Relaxed structures from a DFT study of these cases:
- the reaction Hf* + 4 F* + 3 HNMe2(g) → Hf vacancy + HfF(NMe2)3(g) + 3 HF(g) at a top Hf atom (originally bonded to 5 F and 1 O) on amorphous HfO2 with 6.7 F per nm²
- the reaction Hf* + 4 F* + 3 Ga(NMe2)3(g) → Hf vacancy + HfF(NMe2)3(g) + 3 GaF(NMe2)2(g) at a top Hf atom (originally bonded to 5 F and 1 O) on amorphous HfO2 with 6.7 F per nm²
- the reaction Hf(NMe2)2* + F* + Ga(NMe2)3(g) → Hf(NMe2)3* + GaF(NMe2)2(g) at a top Hf atom (originally bonded to 5 F and 1 O) on amorphous HfO2 with 6.7 F per nm²
- the reaction Hf* + 4 F* → Hf vacancy + HfF4(g) at a top Hf atom (originally bonded to 5 F and 1 O) on amorphous HfO2 with 6.7 F per nm²
- a top Hf atom (originally bonded to 5 F and 1 O) carrying 3 NMe2 (the surface has 3 F fewer) on amorphous HfO2 with 6.7 F per nm²
- the reaction Hf(NMe2)2* + F* + HNMe2(g) → Hf(NMe2)3* + HF(g) at a top Hf atom (originally bonded to 5 F and 1 O) on amorphous HfO2 with 6.7 F per nm²
- the reaction Hf(NMe2)3* + F* → Hf vacancy + HfF(NMe2)3(g) at a top Hf atom (originally bonded to 5 F and 1 O) on amorphous HfO2 with 6.7 F per nm²
- a top Hf atom (originally bonded to 5 F and 1 O) carrying 2 NMe2 (the surface has 2 F fewer) on amorphous HfO2 with 6.7 F per nm²

They can include metastable forms and reference structures, such as a clean host or a free molecule. Learned potentials proposed many of the starting structures, and made any amorphous part.

A slab (C6F5H24Hf28N3O55), relaxed in r2SCAN+rVV10 with the first 49 atoms held:
121
Lattice="11.0452 0 0 -0.3012 10.8186 0 0 0 32.5" pbc="T T F"
H 3.936 6.808 6
O 4.147 7.473 6.655
H 0.503 1.544 7.021
H 2.618 3.776 7.005
O 1.034 0.885 7.479
O 1.971 3.436 7.627
H 6.892 8.544 7.691
O 1.544 9.102 7.869
O 9.528 8.735 8.066
Hf 3.057 7.979 8.209
H 4.377 10.627 8.22
O 2.018 6.307 8.3
O 4.565 9.685 8.312
O 6.901 8.257 8.61
Hf -0.088 9.996 8.559
O 10.165 4.413 8.75
Hf 2.333 1.742 8.914
O 4.261 1.958 8.916
Hf 1.026 4.792 8.981
H 6.879 6.044 8.958
O 9.872 0.572 9.287
O 6.962 5.309 9.578
O 7.571 2.533 9.751
Hf 8.725 8.243 9.782
O 1.72 0.124 9.932
Hf 5.617 9.168 10.042
O 1.548 3.061 10.13
Hf 8.717 4.309 10.109
O 3.958 7.954 10.117
Hf 5.618 2.347 10.356
O 9.403 6.454 10.389
O 10.53 9.066 10.431
O 5.564 0.263 10.567
Hf 8.797 1.012 10.78
O 7.66 9.826 10.836
O 0.983 5.385 10.872
O 5.046 4.194 10.951
O 6.887 7.56 10.973
O 9.74 2.813 11.216
Hf 6.206 5.764 11.69
O 1.466 8.172 11.661
Hf 0.733 10.249 11.7
Hf -0.152 6.857 11.828
Hf 0.517 3.438 11.92
O 7.726 4.499 11.956
O 4.279 2.079 12.061
O 6.846 1.814 12.203
Hf 3.387 7.977 12.179
O 5.192 9.052 12.168
O 9.986 0.2 12.248
O 1.024 1.51 12.374
O 4.175 6.148 12.352
O 10.291 5.036 12.611
O 2.8 10.205 12.607
Hf 5.139 0.315 12.695
Hf 7.363 8.704 12.747
Hf 4.015 3.975 12.784
O 9.396 8.113 12.789
O 2.031 4.184 13.191
O 6.813 6.852 13.39
Hf 7.411 3.18 13.601
O 5.775 4.354 13.618
O 6.632 10.436 13.565
O 0.418 9.891 13.679
O 0.383 6.876 13.929
Hf 10.781 1.08 14.001
O 2.995 8.084 14.219
O 8.854 1.787 14.284
O -0.013 3.153 14.269
O 3.753 2.837 14.515
Hf 10.293 5.151 14.596
O 4.355 0.189 14.739
Hf 10.146 8.588 14.736
Hf 2.194 10.087 14.668
O 8.293 4.756 14.774
O 7.916 8.692 14.886
O 1.58 1.132 15.096
O 6.522 1.887 15.12
Hf 1.92 3.369 15.146
Hf 7.916 0.185 15.187
Hf 7.5 6.634 15.268
O 9.613 10.514 15.328
Hf 1.964 6.841 15.416
O 3.301 5.257 15.558
O 9.502 6.831 15.64
F 5.474 7.186 15.731
O 0.966 8.669 15.808
Hf 4.722 1.838 15.942
O 0.82 5.057 15.856
H 4.293 8.991 16.568
F 5.259 3.725 16.743
F 2.819 2.757 16.877
Hf 4.643 5.704 16.999
F 6.931 10.723 16.973
H 7.568 3.902 17.248
N 6.924 5.909 17.264
N 3.112 7.378 17.271
H 2.724 9.47 17.304
C 3.573 8.769 17.357
F 4.521 0.817 17.574
H 6.614 7.991 17.706
C 7.669 4.795 17.862
H 8.736 5.042 17.948
H 8.257 7.406 18.023
C 7.193 7.131 18.062
H 1.208 7.81 18.117
H 1.741 6.113 18.293
C 2.069 7.155 18.298
H 4.055 8.992 18.316
H 4.015 3.145 18.793
H 7.287 4.572 18.865
N 4.387 5.22 18.967
H 6.947 6.971 19.115
H 2.445 7.378 19.299
C 4.152 3.91 19.552
H 4.701 7.205 19.626
C 4.567 6.194 20.023
H 4.992 3.611 20.196
H 3.25 3.92 20.181
H 5.449 5.96 20.638
H 3.705 6.219 20.706

A slab (C6F5H24Hf28N3O55), relaxed in r2SCAN+rVV10 with the first 49 atoms held:
121
Lattice="11.0452 0 0 -0.3012 10.8186 0 0 0 32.5" pbc="T T F"
H 3.936 6.808 6
O 4.147 7.473 6.655
H 0.503 1.544 7.021
H 2.618 3.776 7.005
O 1.034 0.885 7.479
O 1.971 3.436 7.627
H 6.892 8.544 7.691
O 1.544 9.102 7.869
O 9.528 8.735 8.066
Hf 3.057 7.979 8.209
H 4.377 10.627 8.22
O 2.018 6.307 8.3
O 4.565 9.685 8.312
O 6.901 8.257 8.61
Hf -0.088 9.996 8.559
O 10.165 4.413 8.75
Hf 2.333 1.742 8.914
O 4.261 1.958 8.916
Hf 1.026 4.792 8.981
H 6.879 6.044 8.958
O 9.872 0.572 9.287
O 6.962 5.309 9.578
O 7.571 2.533 9.751
Hf 8.725 8.243 9.782
O 1.72 0.124 9.932
Hf 5.617 9.168 10.042
O 1.548 3.061 10.13
Hf 8.717 4.309 10.109
O 3.958 7.954 10.117
Hf 5.618 2.347 10.356
O 9.403 6.454 10.389
O 10.53 9.066 10.431
O 5.564 0.263 10.567
Hf 8.797 1.012 10.78
O 7.66 9.826 10.836
O 0.983 5.385 10.872
O 5.046 4.194 10.951
O 6.887 7.56 10.973
O 9.74 2.813 11.216
Hf 6.206 5.764 11.69
O 1.466 8.172 11.661
Hf 0.733 10.249 11.7
Hf -0.152 6.857 11.828
Hf 0.517 3.438 11.92
O 7.726 4.499 11.956
O 4.279 2.079 12.061
O 6.846 1.814 12.203
Hf 3.387 7.977 12.179
O 5.192 9.052 12.168
O 9.986 0.201 12.248
O 1.024 1.51 12.374
O 4.175 6.148 12.353
O 10.291 5.036 12.611
O 2.8 10.205 12.607
Hf 5.138 0.315 12.696
Hf 7.364 8.704 12.747
Hf 4.015 3.975 12.784
O 9.396 8.113 12.789
O 2.031 4.184 13.192
O 6.812 6.852 13.39
Hf 7.41 3.181 13.601
O 5.775 4.354 13.619
O 6.631 10.436 13.565
O 0.418 9.891 13.679
O 0.384 6.876 13.929
Hf 10.781 1.08 14.001
O 2.995 8.084 14.218
O 8.854 1.787 14.284
O -0.013 3.153 14.269
O 3.753 2.837 14.516
Hf 10.293 5.151 14.596
O 4.355 0.189 14.739
Hf 10.146 8.589 14.736
Hf 2.194 10.087 14.668
O 8.293 4.756 14.774
O 7.916 8.692 14.886
O 1.58 1.132 15.096
O 6.522 1.888 15.12
Hf 1.92 3.369 15.146
Hf 7.916 0.186 15.187
Hf 7.5 6.634 15.267
O 9.613 10.514 15.328
Hf 1.964 6.842 15.416
O 3.301 5.257 15.558
O 9.502 6.831 15.64
F 5.474 7.187 15.733
O 0.966 8.669 15.808
Hf 4.722 1.838 15.943
O 0.82 5.057 15.856
H 4.292 8.994 16.569
F 5.258 3.724 16.745
F 2.818 2.756 16.877
Hf 4.644 5.704 17
F 6.932 10.726 16.973
H 7.575 3.902 17.237
N 6.923 5.906 17.263
N 3.111 7.379 17.271
H 2.723 9.472 17.303
C 3.572 8.77 17.357
F 4.521 0.815 17.574
H 6.594 7.98 17.728
C 7.672 4.791 17.855
H 8.738 5.042 17.944
H 8.25 7.417 18.011
C 7.19 7.126 18.066
H 1.21 7.814 18.121
H 1.739 6.115 18.29
C 2.07 7.156 18.299
H 4.053 8.995 18.316
H 4.003 3.151 18.795
H 7.29 4.561 18.857
N 4.386 5.223 18.968
H 6.966 6.953 19.122
H 2.448 7.374 19.3
C 4.143 3.915 19.553
H 4.708 7.207 19.625
C 4.57 6.197 20.023
H 4.981 3.611 20.198
H 3.241 3.93 20.181
H 5.452 5.96 20.639
H 3.709 6.226 20.707

A slab (C6F5H24Hf28N3O55), relaxed in r2SCAN+rVV10 with the first 49 atoms held:
121
Lattice="11.0452 0 0 -0.3012 10.8186 0 0 0 32.5" pbc="T T F"
H 3.936 6.808 6
O 4.147 7.473 6.655
H 0.503 1.544 7.021
H 2.618 3.776 7.005
O 1.034 0.885 7.479
O 1.971 3.436 7.627
H 6.892 8.544 7.691
O 1.544 9.102 7.869
O 9.528 8.735 8.066
Hf 3.057 7.979 8.209
H 4.377 10.627 8.22
O 2.018 6.307 8.3
O 4.565 9.685 8.312
O 6.901 8.257 8.61
Hf -0.088 9.996 8.559
O 10.165 4.413 8.75
Hf 2.333 1.742 8.914
O 4.261 1.958 8.916
Hf 1.026 4.792 8.981
H 6.879 6.044 8.958
O 9.872 0.572 9.287
O 6.962 5.309 9.578
O 7.571 2.533 9.751
Hf 8.725 8.243 9.782
O 1.72 0.124 9.932
Hf 5.617 9.168 10.042
O 1.548 3.061 10.13
Hf 8.717 4.309 10.109
O 3.958 7.954 10.117
Hf 5.618 2.347 10.356
O 9.403 6.454 10.389
O 10.53 9.066 10.431
O 5.564 0.263 10.567
Hf 8.797 1.012 10.78
O 7.66 9.826 10.836
O 0.983 5.385 10.872
O 5.046 4.194 10.951
O 6.887 7.56 10.973
O 9.74 2.813 11.216
Hf 6.206 5.764 11.69
O 1.466 8.172 11.661
Hf 0.733 10.249 11.7
Hf -0.152 6.857 11.828
Hf 0.517 3.438 11.92
O 7.726 4.499 11.956
O 4.279 2.079 12.061
O 6.846 1.814 12.203
Hf 3.387 7.977 12.179
O 5.192 9.052 12.168
O 9.986 0.2 12.248
O 1.024 1.51 12.374
O 4.175 6.148 12.352
O 10.29 5.037 12.611
O 2.8 10.205 12.606
Hf 5.137 0.315 12.696
Hf 7.364 8.704 12.747
Hf 4.016 3.975 12.785
O 9.396 8.113 12.79
O 2.032 4.184 13.192
O 6.814 6.852 13.389
Hf 7.41 3.18 13.601
O 5.775 4.354 13.62
O 6.631 10.436 13.565
O 0.418 9.891 13.679
O 0.384 6.876 13.929
Hf 10.781 1.08 14.001
O 2.995 8.084 14.218
O 8.854 1.787 14.285
O -0.013 3.153 14.268
O 3.754 2.838 14.517
Hf 10.293 5.151 14.596
O 4.354 0.189 14.739
Hf 10.145 8.589 14.736
Hf 2.193 10.087 14.668
O 8.293 4.755 14.774
O 7.916 8.692 14.886
O 1.579 1.132 15.096
O 6.522 1.887 15.122
Hf 1.92 3.369 15.145
Hf 7.915 0.185 15.188
Hf 7.5 6.634 15.266
O 9.613 10.513 15.328
Hf 1.964 6.842 15.416
O 3.301 5.255 15.56
O 9.502 6.83 15.639
F 5.474 7.185 15.728
O 0.967 8.67 15.807
Hf 4.722 1.837 15.944
O 0.82 5.057 15.855
H 4.309 8.993 16.583
F 5.258 3.721 16.75
F 2.817 2.754 16.877
Hf 4.643 5.703 17
F 6.932 10.723 16.974
H 7.579 3.907 17.242
N 6.921 5.908 17.262
N 3.114 7.381 17.268
H 2.731 9.475 17.296
C 3.578 8.77 17.361
F 4.52 0.814 17.575
H 6.57 7.979 17.729
C 7.679 4.8 17.854
H 8.745 5.054 17.93
H 8.242 7.444 17.971
C 7.189 7.135 18.053
H 1.227 7.839 18.134
H 1.712 6.124 18.258
C 2.071 7.157 18.294
H 4.045 8.992 18.328
H 3.963 3.162 18.799
H 7.309 4.576 18.861
N 4.384 5.225 18.968
H 6.996 6.962 19.116
H 2.456 7.336 19.3
C 4.13 3.921 19.557
H 4.726 7.21 19.612
C 4.583 6.203 20.017
H 4.974 3.602 20.187
H 3.24 3.952 20.202
H 5.467 5.963 20.628
H 3.728 6.243 20.707

A slab (C6F5H24Hf28N3O55), relaxed in r2SCAN+rVV10 with the first 49 atoms held:
121
Lattice="11.0452 0 0 -0.3012 10.8186 0 0 0 32.5" pbc="T T F"
H 3.936 6.808 6
O 4.147 7.473 6.655
H 0.503 1.544 7.021
H 2.618 3.776 7.005
O 1.034 0.885 7.479
O 1.971 3.436 7.627
H 6.892 8.544 7.691
O 1.544 9.102 7.869
O 9.528 8.735 8.066
Hf 3.057 7.979 8.209
H 4.377 10.627 8.22
O 2.018 6.307 8.3
O 4.565 9.685 8.312
O 6.901 8.257 8.61
Hf -0.088 9.996 8.559
O 10.165 4.413 8.75
Hf 2.333 1.742 8.914
O 4.261 1.958 8.916
Hf 1.026 4.792 8.981
H 6.879 6.044 8.958
O 9.872 0.572 9.287
O 6.962 5.309 9.578
O 7.571 2.533 9.751
Hf 8.725 8.243 9.782
O 1.72 0.124 9.932
Hf 5.617 9.168 10.042
O 1.548 3.061 10.13
Hf 8.717 4.309 10.109
O 3.958 7.954 10.117
Hf 5.618 2.347 10.356
O 9.403 6.454 10.389
O 10.53 9.066 10.431
O 5.564 0.263 10.567
Hf 8.797 1.012 10.78
O 7.66 9.826 10.836
O 0.983 5.385 10.872
O 5.046 4.194 10.951
O 6.887 7.56 10.973
O 9.74 2.813 11.216
Hf 6.206 5.764 11.69
O 1.466 8.172 11.661
Hf 0.733 10.249 11.7
Hf -0.152 6.857 11.828
Hf 0.517 3.438 11.92
O 7.726 4.499 11.956
O 4.279 2.079 12.061
O 6.846 1.814 12.203
Hf 3.387 7.977 12.179
O 5.192 9.052 12.168
O 9.957 0.191 12.263
O 0.986 1.504 12.357
O 4.168 6.14 12.351
O 10.292 5.045 12.608
O 2.768 10.194 12.591
Hf 5.164 0.317 12.653
Hf 7.379 8.689 12.75
Hf 4.03 3.967 12.79
O 9.398 8.111 12.825
O 2.045 4.133 13.193
O 6.803 6.843 13.397
O 6.705 10.454 13.503
Hf 7.39 3.173 13.608
O 5.768 4.366 13.635
O 0.416 9.897 13.723
O 0.39 6.867 13.946
Hf 10.738 1.067 13.998
O -0.05 3.153 14.242
O 3.008 8.084 14.245
O 8.806 1.775 14.345
O 3.774 2.743 14.518
O 4.452 0.101 14.565
Hf 10.284 5.153 14.593
Hf 2.212 10.113 14.748
O 8.286 4.75 14.764
Hf 10.15 8.593 14.774
O 7.853 8.677 14.928
O 1.532 1.183 15.034
O 6.419 1.88 15.007
Hf 1.899 3.332 15.123
Hf 7.816 0.19 15.18
Hf 7.466 6.611 15.275
Hf 1.991 6.81 15.41
O 9.54 10.504 15.358
O 3.315 5.157 15.487
O 9.476 6.825 15.645
O 0.824 5.021 15.841
F 5.422 7.063 15.809
Hf 4.615 1.655 15.87
O 0.989 8.63 15.851
F 3.355 0.158 16.669
F 6.602 0.063 16.782
F 5.241 3.487 16.78
F 2.834 2.707 16.871
Hf 4.633 5.477 16.996
H 4.181 8.779 16.993
H 7.591 3.754 17.127
N 6.911 5.742 17.243
N 3.041 7.042 17.391
C 3.479 8.4 17.736
C 7.689 4.62 17.777
H 6.541 7.778 17.807
H 2.624 9.076 17.788
H 8.753 4.883 17.853
H 8.218 7.24 18.043
C 7.164 6.926 18.099
H 1.7 5.599 18.196
H 1.087 7.273 18.199
C 1.977 6.644 18.339
H 3.971 8.431 18.717
H 4.061 2.849 18.767
H 7.332 4.348 18.778
N 4.438 4.913 18.972
H 6.958 6.703 19.15
H 2.308 6.771 19.373
C 4.249 3.591 19.536
H 4.733 6.878 19.697
H 5.125 3.278 20.125
C 4.607 5.855 20.058
H 3.384 3.575 20.216
H 5.493 5.609 20.667
H 3.748 5.852 20.746
